Relaxed surfaces of BaSrO4 (C2/m)

Miller indices refer to the conventional cell with roughly a = 7.7 Å, b = 3.7 Å, c = 7.4 Å, beta = 118.7°. A slab's termination, or an adsorbate's site, needn't be the most stable one. Unless it was free, the lattice is the bulk crystal's, which may come from another functional.

A (100) slab (5 Ba, 20 O and 5 Sr atoms), relaxed in r2SCAN:
30
Lattice="3.6547 0 0 0 7.3699 0 0 0 30.8823" pbc="T T F"
O 0 3.81 7.908
O 0 7.248 7.913
Ba 1.827 1.86 8.635
Sr 1.827 5.52 8.75
O 0 3.779 9.406
O 0 7.286 9.406
O 1.827 1.943 11.29
O 1.827 5.408 11.313
Ba 0 0.011 12.046
Sr 0 3.682 12.033
O 1.827 1.974 12.776
O 1.827 5.427 12.795
O 0 0.091 14.693
O 0 3.546 14.704
Sr 1.827 1.831 15.441
Ba 1.827 5.515 15.441
O 0 0.115 16.178
O 0 3.57 16.189
O 1.827 1.687 18.107
O 1.827 5.604 18.088
Ba 0 3.65 18.836
Sr 0 7.349 18.849
O 1.827 1.718 19.592
O 1.827 5.623 19.569
O 0 3.745 21.476
O 0 7.252 21.477
Sr 1.827 5.511 22.132
Ba 1.827 1.801 22.247
O 0 3.783 22.97
O 0 7.221 22.974

A (100) slab (7 Ba, 28 O and 7 Sr atoms), relaxed in r2SCAN with the first 10 atoms held:
42
Lattice="3.6547 0 0 0 7.3699 0 0 0 37.6752" pbc="T T F"
O 0 0.112 16.178
O 0 3.571 16.189
O 1.827 1.694 18.101
O 1.827 5.606 18.089
Ba 0 3.661 18.838
Sr 0 7.346 18.838
O 1.827 1.716 19.586
O 1.827 5.628 19.574
O 0 3.751 21.486
O 0 7.21 21.497
O 0 3.81 7.908
O 0 7.248 7.913
Ba 1.827 1.86 8.635
Sr 1.827 5.52 8.75
O 0 3.779 9.406
O 0 7.286 9.406
O 1.827 1.943 11.29
O 1.827 5.408 11.313
Ba 0 0.011 12.046
Sr 0 3.682 12.033
O 1.827 1.974 12.776
O 1.827 5.427 12.795
O 0 0.091 14.693
O 0 3.546 14.704
Sr 1.827 1.831 15.441
Ba 1.827 5.515 15.441
Ba 1.827 1.807 22.234
Sr 1.827 5.492 22.234
O 0 3.776 22.971
O 0 7.231 22.982
O 1.827 1.895 24.881
O 1.827 5.348 24.899
Sr 0 3.64 25.642
Ba 0 7.311 25.629
O 1.827 1.914 26.362
O 1.827 5.379 26.385
O 0 0.036 28.269
O 0 3.543 28.269
Sr 1.827 1.802 28.925
Ba 1.827 5.462 29.04
O 0 0.074 29.762
O 0 3.512 29.767
